Relaxed structures from a DFT study of a Si dangling bond (backed by two Si and one O) near the interface of SiO2 on Si(001)

They can include metastable forms and reference structures, such as a clean host or a free molecule. Learned potentials proposed many of the starting structures, and made any amorphous part.

A reaction's end (H6O86Si166, charge -1, net moment 1 μB), relaxed in r2SCAN:
258
Lattice="12.1738 0 0 0 12.1738 0 -0.3008 0.1299 29.8115" pbc="T T T"
O 5.976 6.07 0.089
Si 9.362 11.251 0.11
O 3.812 1.392 0.197
Si 2.462 8.949 0.403
Si 2.263 0.925 0.538
O 10.42 10.089 0.472
Si 4.489 5.555 0.636
Si 11.731 7.679 0.626
Si 7.117 10.57 0.626
Si 5.289 1.923 0.694
Si 11.911 3.908 0.727
Si 7.462 6.617 0.671
Si 9.561 3.287 0.886
O 9.887 0.312 0.999
Si 2.324 10.983 1.676
Si 3.521 7.341 1.821
Si 6.115 0.083 1.922
Si 1.121 2.436 1.947
Si 7.205 8.591 1.926
Si 10.911 9.431 1.92
Si 8.416 4.966 2.033
Si 12.105 5.869 1.975
Si 4.825 3.738 2.066
Si 9.664 1.399 2.211
Si 4.174 11.562 3.143
Si 5.328 8.01 3.237
Si 0.516 10.419 3.159
Si 2.923 3.141 3.312
Si 1.764 6.643 3.253
Si 9.041 9.095 3.325
Si 7.809 0.691 3.428
Si 11.583 1.787 3.445
Si 6.645 4.287 3.409
Si 10.252 5.556 3.382
Si 1.126 8.551 4.538
Si 3.548 1.222 4.561
Si 5.994 6.182 4.643
Si 4.755 9.806 4.627
Si 10.881 3.681 4.691
Si 2.366 4.92 4.719
Si 8.443 10.963 4.666
Si -0.046 12.112 4.718
Si 7.208 2.483 4.786
Si 9.652 7.346 4.756
Si 1.781 0.611 6.016
Si 5.336 1.834 6.021
Si 0.525 4.309 6.049
Si 4.202 5.532 6.039
Si 11.523 7.974 6.017
Si 2.932 9.158 5.97
Si 6.596 10.369 6.011
Si 10.263 11.559 6.045
Si 9.067 3.076 6.077
Si 7.801 6.738 6.061
Si 9.669 1.231 7.396
Si 1.146 2.456 7.369
Si 4.778 3.677 7.377
Si 8.43 4.905 7.412
Si -0.072 6.141 7.391
Si 3.57 7.359 7.375
Si 7.204 8.563 7.41
Si 10.879 9.757 7.418
Si 2.36 10.968 7.377
Si 5.989 12.195 7.378
Si 7.824 0.639 8.735
Si 11.495 1.859 8.743
Si 2.96 3.077 8.741
Si 10.271 5.523 8.748
Si 1.755 6.735 8.745
Si 4.174 11.574 8.747
Si 6.6 4.273 8.755
Si 5.386 7.942 8.771
Si 9.043 9.146 8.773
Si 0.532 10.396 8.757
Si -0.075 0.054 10.119
Si 3.567 1.245 10.099
Si 7.232 2.46 10.115
Si 10.897 3.696 10.106
Si 2.377 4.906 10.104
Si 5.99 6.095 10.133
Si 9.636 7.306 10.136
Si 1.122 8.553 10.099
Si 4.78 9.771 10.128
Si 8.436 10.998 10.105
Si 1.746 0.663 11.484
Si 5.398 1.842 11.456
Si 9.06 3.102 11.466
Si 0.571 4.288 11.461
Si 4.171 5.497 11.518
Si 7.814 6.679 11.512
Si 11.477 7.927 11.46
Si 2.939 9.148 11.46
Si 6.612 10.396 11.469
Si 10.26 11.627 11.46
Si 9.674 1.297 12.824
Si 4.813 3.642 12.848
Si -0.032 6.104 12.812
Si 7.19 8.548 12.795
Si 10.809 9.759 12.771
Si 2.311 10.973 12.798
Si 6.013 12.222 12.841
Si 1.201 2.5 12.878
Si 8.448 4.864 12.919
Si 3.534 7.346 12.855
Si 8.979 9.203 14.14
Si 0.462 10.299 14.118
Si 4.146 11.551 14.137
Si 7.848 0.726 14.194
Si 11.504 1.935 14.185
Si 10.358 5.509 14.191
Si 5.375 7.974 14.169
Si 3.059 3.015 14.29
Si 6.584 4.221 14.284
Si 1.742 6.693 14.254
Si 9.721 7.398 15.438
Si -0.004 12.214 15.366
Si 5.984 6.16 15.496
Si 8.427 11.065 15.484
Si 3.636 1.116 15.63
Si 10.934 3.715 15.645
Si 2.511 4.892 15.608
Si 1.058 8.53 15.579
Si 4.774 9.777 15.555
Si 7.17 2.389 15.755
H 11.132 0.146 16.585
Si 7.95 6.584 16.659
Si 1.836 0.122 16.8
Si 2.838 9.358 16.828
Si 6.455 10.914 16.756
Si 8.901 3.551 16.893
Si 0.691 4.328 16.934
Si 11.254 8.456 16.881
Si 5.574 1.039 17.007
Si 4.312 5.574 17.023
O 8.304 5.062 17.154
O 10.789 9.974 17.201
O 2.341 10.832 17.338
Si 9.951 11.396 17.332
O 0.401 5.787 17.605
H 4.801 4.359 17.746
O 7.848 7.61 17.929
O 1.267 0.782 18.18
O 1.052 3.372 18.217
O 3.07 8.434 18.182
O 6.888 10.145 18.168
O 9.249 3.1 18.435
O 11.333 7.85 18.404
Si 4.141 7.3 18.658
Si 11.712 6.353 18.843
Si 7.026 8.669 18.818
Si 1.59 2.097 19.045
O 10.378 5.472 19.009
O 5.535 8.069 18.988
Si 4.622 1.347 19.196
O 3.202 2.18 19.245
Si 9.678 4.146 19.602
O 4.349 12.021 19.809
O 3.709 6.713 20.139
O 5.622 2.144 20.2
O 0.431 6.34 20.173
O 7.834 8.815 20.211
O 8.403 4.631 20.445
O 0.793 1.969 20.452
O 10.768 3.416 20.511
H 2.142 11.016 20.57
O 6.068 5.717 20.799
Si 3.471 11.392 21.042
O 8.005 1.475 21.075
H 2.411 7.972 21.105
O 8.717 11.144 21.132
O 10.598 0.87 21.153
Si 11.546 2.194 21.188
Si 4.702 6.354 21.389
Si 6.555 2.032 21.513
Si 7.27 4.923 21.529
Si 8.12 9.698 21.534
Si 9.112 0.442 21.645
Si 0.545 6.938 21.663
O 4.205 10.094 21.674
O 1.729 8.029 21.783
O 6.73 3.518 22.133
O 11.325 7.648 22.053
O 3.351 0.348 22.202
O 5.063 7.697 22.202
O 4 5.239 22.323
O 6.72 9.822 22.322
O 9.194 9.027 22.52
O 5.867 1.072 22.635
O 0.777 5.666 22.637
Si 5.232 9.258 22.586
O 11.79 2.649 22.724
O 7.778 5.844 22.764
Si 4.34 1.131 23.204
O 3.9 2.68 23.169
O 9.969 4.569 23.196
Si 10.394 8.233 23.221
O 9.019 0.532 23.263
Si 3.875 4.228 23.581
Si 11.001 3.508 23.848
Si 8.957 5.647 23.858
O 9.746 7.032 24.105
Si 1.074 5.302 24.174
O 11.289 9.149 24.22
O 4.974 9.43 24.185
O 2.453 4.493 24.288
O 11.295 0.234 24.453
Si 9.844 0.93 24.585
O 4.248 0.447 24.676
O 10.095 2.518 24.745
O -0.096 4.324 24.738
O 5.043 4.508 24.674
O 1.141 6.667 25.02
O 1.696 11.991 24.954
O 4.801 7.05 25.119
O 8.387 5.106 25.26
Si 5.43 8.504 25.441
O 7.058 8.493 25.587
Si 0.22 12.158 25.599
Si 11.177 9.378 25.831
Si 3.086 12.273 25.753
O 9.063 0.44 25.888
Si 4.943 5.619 25.851
O 9.584 9.424 26.086
O -0.246 10.751 26.295
Si 1.118 7.375 26.471
O 2.26 8.522 26.491
O 0.315 1.32 26.553
O 11.863 8.134 26.628
Si 8.067 9.261 26.609
O 2.909 1.394 26.719
Si 7.746 5.072 26.737
O 6.279 5.749 26.738
O 3.311 11.002 26.72
O 3.671 5.254 26.756
O 7.45 10.749 26.8
O 4.817 8.97 26.87
O 7.446 3.551 27.173
Si 8.273 12.091 27.177
Si 3.323 9.476 27.25
Si 1.558 1.927 27.451
O 1.751 3.548 27.602
O 1.381 6.206 27.58
O 7.264 1.034 27.741
O 8.73 5.873 27.749
Si 2.476 5.006 27.807
O 8.161 8.464 28.008
Si 7.277 2.513 28.395
O 9.318 11.723 28.351
Si 8.735 7.149 28.788
O 3.019 9.379 28.836
O 1.27 1.208 28.874
H -0.163 4.275 29.128
O 5.883 2.608 29.228
H 6.037 10.491 29.188
O 8.556 2.797 29.334
O 3.161 5.157 29.266
O 10.267 7.427 29.306
O 0.669 8.456 29.796

A reaction's end (H6O86Si166, charge -1, net moment 1 μB), relaxed in r2SCAN:
258
Lattice="12.1738 0 0 0 12.1738 0 -0.3008 0.1299 29.8115" pbc="T T T"
O 5.978 6.07 0.09
Si 9.362 11.25 0.111
O 3.812 1.391 0.196
Si 2.463 8.949 0.403
Si 2.263 0.925 0.539
O 10.42 10.088 0.471
Si 4.49 5.555 0.637
Si 11.732 7.678 0.626
Si 7.118 10.57 0.627
Si 5.289 1.922 0.694
Si 11.911 3.906 0.728
Si 7.463 6.617 0.672
Si 9.561 3.285 0.885
O 9.887 0.311 0.999
Si 2.325 10.983 1.676
Si 3.522 7.342 1.821
Si 6.115 0.083 1.923
Si 1.121 2.435 1.948
Si 7.206 8.591 1.927
Si 10.913 9.431 1.919
Si 8.418 4.966 2.033
Si 12.107 5.868 1.974
Si 4.826 3.738 2.066
Si 9.665 1.398 2.211
Si 4.174 11.562 3.143
Si 5.329 8.011 3.237
Si 0.516 10.418 3.159
Si 2.924 3.14 3.312
Si 1.765 6.643 3.253
Si 9.043 9.095 3.325
Si 7.811 0.692 3.429
Si 11.583 1.786 3.445
Si 6.646 4.288 3.408
Si 10.254 5.555 3.382
Si 1.127 8.55 4.539
Si 3.549 1.222 4.562
Si 5.996 6.183 4.643
Si 4.755 9.805 4.628
Si 10.882 3.681 4.692
Si 2.368 4.919 4.719
Si 8.444 10.963 4.667
Si -0.045 12.112 4.718
Si 7.209 2.484 4.787
Si 9.655 7.345 4.755
Si 1.782 0.612 6.017
Si 5.337 1.835 6.022
Si 0.527 4.308 6.048
Si 4.204 5.531 6.038
Si 11.525 7.973 6.017
Si 2.933 9.156 5.972
Si 6.597 10.369 6.012
Si 10.264 11.559 6.045
Si 9.068 3.075 6.078
Si 7.805 6.736 6.06
Si 9.671 1.231 7.397
Si 1.147 2.456 7.369
Si 4.779 3.679 7.378
Si 8.433 4.905 7.413
Si -0.07 6.139 7.39
Si 3.571 7.356 7.375
Si 7.208 8.562 7.407
Si 10.881 9.757 7.418
Si 2.361 10.967 7.377
Si 5.991 12.196 7.378
Si 7.826 0.639 8.737
Si 11.496 1.86 8.745
Si 2.96 3.08 8.741
Si 10.274 5.523 8.75
Si 1.755 6.73 8.747
Si 4.175 11.575 8.746
Si 6.602 4.274 8.756
Si 5.391 7.939 8.766
Si 9.044 9.146 8.773
Si 0.534 10.395 8.757
Si -0.071 0.055 10.12
Si 3.565 1.247 10.096
Si 7.235 2.461 10.117
Si 10.9 3.696 10.11
Si 2.374 4.903 10.114
Si 5.99 6.095 10.136
Si 9.64 7.306 10.137
Si 1.126 8.551 10.096
Si 4.787 9.767 10.119
Si 8.438 10.998 10.105
Si 2.952 9.139 11.448
Si 1.75 0.662 11.486
Si 5.395 1.847 11.451
Si 9.064 3.104 11.468
Si 0.57 4.278 11.475
Si 4.172 5.496 11.523
Si 7.817 6.679 11.511
Si 11.481 7.926 11.46
Si 6.612 10.397 11.466
Si 10.263 11.626 11.459
Si 9.684 1.298 12.825
Si -0.031 6.104 12.815
Si 7.189 8.549 12.792
Si 10.835 9.766 12.774
Si 2.336 10.963 12.775
Si 6 12.225 12.832
Si 1.189 2.486 12.896
Si 4.809 3.639 12.851
Si 8.45 4.866 12.923
Si 3.535 7.347 12.859
Si 8.991 9.197 14.128
Si 0.502 10.325 14.099
Si 4.145 11.554 14.14
Si 7.834 0.747 14.169
Si 11.5 1.902 14.22
Si 10.36 5.514 14.197
Si 5.376 7.98 14.175
Si 3.054 3.01 14.293
Si 6.58 4.226 14.284
Si 1.739 6.696 14.259
Si 9.724 7.404 15.449
Si 8.372 11.065 15.447
Si -0.098 12.153 15.429
Si 5.982 6.163 15.499
Si 3.592 1.103 15.639
Si 10.928 3.712 15.643
Si 2.509 4.89 15.609
Si 1.054 8.547 15.569
Si 4.776 9.784 15.564
Si 7.158 2.393 15.755
Si 7.947 6.588 16.663
Si 10.281 11.441 16.731
Si 1.776 0.102 16.817
Si 2.831 9.358 16.831
Si 6.444 10.928 16.789
Si 8.896 3.555 16.894
Si 0.687 4.321 16.932
Si 11.254 8.471 16.897
Si 5.546 1.048 17.004
Si 4.31 5.574 17.026
O 8.299 5.065 17.16
O 10.737 9.964 17.284
O 2.322 10.823 17.35
O 0.406 5.779 17.609
H 4.802 4.362 17.751
H 10.033 0.154 17.899
O 7.842 7.617 17.929
O 1.262 0.767 18.217
O 1.042 3.359 18.212
O 3.066 8.429 18.181
O 6.891 10.16 18.191
O 9.248 3.103 18.436
O 11.357 7.85 18.41
Si 4.141 7.302 18.661
Si 11.72 6.349 18.846
Si 7.027 8.675 18.826
O 10.378 5.478 19.008
O 5.533 8.079 18.989
Si 1.586 2.097 19.055
Si 4.614 1.352 19.2
O 3.198 2.19 19.253
Si 9.677 4.153 19.601
O 4.342 12.026 19.81
O 3.709 6.715 20.142
O 5.62 2.146 20.2
O 0.435 6.33 20.179
O 7.834 8.809 20.22
O 8.401 4.636 20.442
O 0.794 1.983 20.467
O 10.767 3.425 20.513
H 2.14 11.013 20.579
O 6.065 5.717 20.8
Si 3.469 11.395 21.046
O 10.594 0.877 21.142
O 8.002 1.474 21.073
H 2.406 7.969 21.103
O 8.721 11.147 21.124
Si 11.541 2.202 21.193
Si 4.702 6.358 21.393
Si 6.553 2.034 21.513
Si 7.269 4.926 21.529
Si 8.124 9.701 21.536
Si 9.111 0.444 21.645
Si 0.544 6.933 21.667
O 4.208 10.099 21.677
O 1.73 8.021 21.788
O 6.733 3.519 22.133
O 11.323 7.644 22.054
O 3.349 0.351 22.205
O 5.07 7.702 22.201
O 4 5.246 22.33
O 6.724 9.832 22.324
O 9.199 9.038 22.524
O 5.867 1.074 22.636
O 0.773 5.662 22.644
Si 5.237 9.263 22.587
O 11.777 2.648 22.732
O 7.777 5.847 22.764
Si 4.34 1.135 23.206
O 3.902 2.684 23.168
O 9.966 4.572 23.203
Si 10.396 8.235 23.223
O 9.022 0.534 23.262
Si 3.874 4.231 23.584
Si 10.995 3.51 23.857
Si 8.953 5.652 23.86
O 9.742 7.037 24.107
Si 1.072 5.3 24.181
O 11.294 9.148 24.221
O 4.977 9.433 24.186
O 2.451 4.491 24.292
O 11.296 0.238 24.454
Si 9.843 0.931 24.587
O 4.248 0.451 24.678
O -0.098 4.322 24.745
O 5.042 4.509 24.679
O 10.088 2.52 24.752
O 1.139 6.665 25.026
O 1.697 11.993 24.954
O 4.803 7.052 25.117
O 8.38 5.11 25.261
Si 5.432 8.506 25.441
O 7.059 8.492 25.587
Si 0.221 12.161 25.599
Si 11.178 9.379 25.831
Si 3.087 12.275 25.754
O 9.061 0.434 25.887
Si 4.942 5.623 25.853
O 9.584 9.427 26.084
O -0.246 10.754 26.294
Si 1.117 7.376 26.475
O 2.261 8.522 26.491
O 0.315 1.322 26.554
O 11.863 8.136 26.631
Si 8.069 9.26 26.609
O 2.91 1.394 26.722
Si 7.743 5.073 26.74
O 6.276 5.752 26.743
O 3.312 11.002 26.719
O 3.667 5.262 26.757
O 7.449 10.747 26.802
O 4.818 8.97 26.869
O 7.442 3.551 27.172
Si 8.272 12.089 27.177
Si 3.323 9.477 27.251
Si 1.558 1.929 27.453
O 1.752 3.55 27.601
O 1.379 6.208 27.586
O 7.264 1.034 27.739
Si 2.475 5.009 27.809
O 8.73 5.871 27.75
O 8.165 8.462 28.006
Si 7.276 2.513 28.394
O 9.318 11.723 28.351
Si 8.737 7.148 28.788
O 3.019 9.38 28.836
O 1.27 1.21 28.875
H -0.162 4.271 29.129
O 5.883 2.606 29.227
H 6.037 10.49 29.189
O 8.555 2.796 29.332
O 3.163 5.157 29.267
O 10.269 7.425 29.306
O 0.67 8.456 29.796

A reaction's end (H6O86Si166, charge -1, net moment 1 μB), relaxed in r2SCAN:
258
Lattice="12.1738 0 0 0 12.1738 0 -0.3008 0.1299 29.8115" pbc="T T T"
O 5.978 6.072 0.088
Si 9.362 11.251 0.112
O 3.813 1.393 0.195
Si 2.463 8.951 0.403
Si 2.264 0.926 0.539
O 10.42 10.088 0.472
Si 4.491 5.556 0.636
Si 11.733 7.679 0.626
Si 7.117 10.571 0.628
Si 5.29 1.923 0.693
Si 11.911 3.907 0.727
Si 7.463 6.618 0.67
Si 9.562 3.286 0.885
O 9.888 0.311 1.001
Si 2.325 10.985 1.677
Si 3.523 7.343 1.821
Si 6.115 0.084 1.923
Si 1.122 2.436 1.947
Si 7.205 8.591 1.926
Si 10.913 9.431 1.92
Si 8.418 4.966 2.031
Si 12.107 5.869 1.974
Si 4.825 3.739 2.065
Si 9.665 1.399 2.211
Si 4.174 11.563 3.145
Si 5.329 8.011 3.237
Si 0.517 10.419 3.159
Si 2.924 3.141 3.312
Si 1.766 6.643 3.252
Si 9.042 9.095 3.325
Si 7.81 0.692 3.429
Si 11.584 1.787 3.445
Si 6.646 4.288 3.408
Si 10.254 5.556 3.38
Si 1.127 8.551 4.538
Si 3.549 1.224 4.563
Si 5.996 6.183 4.642
Si 4.755 9.806 4.629
Si 10.881 3.682 4.69
Si 2.368 4.92 4.719
Si 8.443 10.964 4.666
Si -0.046 12.112 4.718
Si 7.209 2.485 4.787
Si 9.654 7.345 4.755
Si 1.782 0.611 6.017
Si 5.338 1.837 6.024
Si 0.525 4.308 6.047
Si 4.204 5.531 6.038
Si 11.525 7.973 6.016
Si 2.932 9.155 5.973
Si 6.597 10.37 6.012
Si 10.264 11.558 6.045
Si 9.068 3.076 6.077
Si 7.804 6.737 6.06
Si 9.67 1.231 7.394
Si 1.144 2.456 7.367
Si 4.781 3.682 7.382
Si 8.434 4.907 7.413
Si -0.071 6.14 7.389
Si 3.569 7.355 7.377
Si 7.208 8.562 7.407
Si 10.881 9.757 7.417
Si 2.36 10.966 7.378
Si 5.99 12.196 7.379
Si 7.826 0.639 8.735
Si 11.494 1.859 8.743
Si 2.957 3.08 8.737
Si 10.274 5.524 8.75
Si 1.753 6.728 8.748
Si 4.174 11.574 8.747
Si 6.605 4.279 8.76
Si 5.391 7.939 8.765
Si 9.044 9.146 8.772
Si 0.532 10.394 8.757
Si -0.075 0.054 10.119
Si 3.555 1.247 10.091
Si 7.235 2.461 10.116
Si 10.899 3.695 10.107
Si 2.369 4.898 10.114
Si 5.993 6.102 10.141
Si 9.64 7.307 10.139
Si 1.124 8.55 10.096
Si 4.787 9.764 10.119
Si 8.439 10.998 10.103
Si 5.385 1.852 11.438
Si 2.949 9.14 11.448
Si 1.742 0.661 11.487
Si 9.066 3.103 11.467
Si 0.566 4.269 11.478
Si 4.171 5.495 11.517
Si 7.821 6.689 11.524
Si 11.481 7.924 11.462
Si 6.615 10.395 11.463
Si 10.26 11.626 11.461
Si 9.693 1.302 12.826
Si 4.805 3.639 12.847
Si -0.031 6.098 12.813
Si 7.203 8.566 12.813
Si 10.851 9.77 12.774
Si 2.322 10.96 12.775
Si 5.984 12.224 12.812
Si 1.175 2.475 12.907
Si 8.448 4.863 12.922
Si 3.536 7.344 12.852
Si 7.812 0.775 14.134
Si 0.498 10.332 14.116
Si 4.137 11.551 14.127
Si 11.5 1.874 14.249
Si 10.361 5.5 14.193
Si 5.376 7.973 14.171
Si 9.033 9.192 14.152
Si 3.051 3.006 14.287
Si 6.575 4.223 14.283
Si 1.743 6.687 14.254
Si 8.249 11.061 15.371
Si 5.975 6.159 15.498
Si 9.723 7.377 15.461
Si 4.732 9.766 15.546
Si -0.148 12.119 15.474
Si 3.593 1.101 15.624
Si 10.925 3.703 15.646
Si 2.507 4.883 15.606
Si 1.042 8.53 15.557
Si 7.15 2.39 15.756
H 9.064 11.665 16.605
Si 7.936 6.575 16.666
Si 1.777 0.104 16.784
Si 2.803 9.346 16.825
Si 6.371 10.916 16.77
Si 8.894 3.546 16.896
Si 0.685 4.316 16.93
Si 11.256 8.444 16.89
Si 5.532 1.048 16.998
Si 4.303 5.572 17.025
O 8.287 5.052 17.16
O 10.71 9.933 17.222
O 2.31 10.819 17.331
Si 10.578 11.577 17.33
O 0.408 5.777 17.603
H 4.801 4.362 17.749
O 7.835 7.602 17.934
O 6.897 10.154 18.146
O 1.299 0.77 18.2
O 1.045 3.359 18.211
O 3.051 8.427 18.179
O 9.24 3.097 18.439
O 11.365 7.844 18.413
Si 4.135 7.306 18.655
Si 11.724 6.34 18.845
Si 7.021 8.679 18.809
O 10.382 5.467 19
O 5.523 8.095 18.973
Si 1.595 2.097 19.05
Si 4.613 1.356 19.199
O 3.204 2.204 19.263
Si 9.677 4.146 19.6
O 4.341 12.029 19.806
O 3.713 6.721 20.14
O 5.633 2.142 20.191
O 0.437 6.316 20.179
O 7.821 8.829 20.204
O 8.406 4.64 20.442
O 0.794 1.973 20.456
O 10.764 3.416 20.512
H 2.142 11.01 20.578
O 6.07 5.724 20.796
Si 3.471 11.396 21.044
O 8.012 1.484 21.08
H 2.413 7.958 21.099
O 8.715 11.152 21.128
O 10.602 0.871 21.163
Si 11.547 2.197 21.192
Si 4.705 6.36 21.39
Si 6.559 2.036 21.51
Si 7.271 4.929 21.526
Si 8.122 9.704 21.529
Si 9.114 0.446 21.65
Si 0.549 6.927 21.664
O 4.217 10.103 21.674
O 1.731 8.022 21.776
O 6.728 3.523 22.127
O 11.33 7.638 22.053
O 3.35 0.352 22.202
O 5.068 7.703 22.202
O 4.003 5.247 22.326
O 6.73 9.824 22.332
O 9.205 9.028 22.5
O 5.869 1.075 22.63
O 0.783 5.658 22.641
Si 5.239 9.264 22.589
O 11.792 2.656 22.727
O 7.778 5.846 22.764
Si 4.343 1.136 23.202
O 3.906 2.685 23.164
O 9.972 4.575 23.199
Si 10.398 8.233 23.215
O 9.017 0.529 23.268
Si 3.879 4.231 23.581
Si 11.003 3.512 23.851
Si 8.956 5.652 23.858
O 9.742 7.04 24.102
Si 1.078 5.299 24.179
O 11.291 9.152 24.214
O 4.975 9.433 24.187
O 2.457 4.49 24.292
O 11.298 0.239 24.451
Si 9.846 0.932 24.587
O 4.251 0.452 24.675
O 10.093 2.521 24.743
O -0.094 4.325 24.744
O 5.047 4.511 24.675
O 1.147 6.667 25.02
O 1.7 11.994 24.952
O 4.802 7.053 25.12
O 8.386 5.111 25.26
Si 5.432 8.507 25.442
O 7.059 8.494 25.587
Si 0.223 12.16 25.596
Si 11.179 9.379 25.825
Si 3.089 12.276 25.751
O 9.07 0.442 25.892
Si 4.944 5.622 25.852
O 9.586 9.426 26.082
O -0.244 10.752 26.289
Si 1.121 7.377 26.471
O 2.262 8.524 26.491
O 0.317 1.321 26.552
O 11.865 8.135 26.623
Si 8.07 9.262 26.607
O 2.912 1.395 26.72
Si 7.746 5.074 26.738
O 6.28 5.752 26.74
O 3.314 11.004 26.717
O 3.672 5.255 26.756
O 7.453 10.75 26.798
O 4.819 8.972 26.871
O 7.446 3.552 27.172
Si 8.275 12.092 27.177
Si 3.324 9.479 27.251
Si 1.56 1.928 27.451
O 1.753 3.549 27.602
O 1.382 6.207 27.58
O 7.265 1.035 27.739
O 8.732 5.873 27.75
Si 2.477 5.008 27.807
O 8.166 8.465 28.006
Si 7.278 2.514 28.394
O 9.319 11.723 28.353
Si 8.738 7.151 28.787
O 3.019 9.383 28.836
O 1.272 1.208 28.874
H -0.162 4.272 29.128
O 5.884 2.607 29.227
H 6.038 10.492 29.188
O 8.556 2.796 29.332
O 3.162 5.159 29.266
O 10.27 7.428 29.306
O 0.67 8.458 29.795
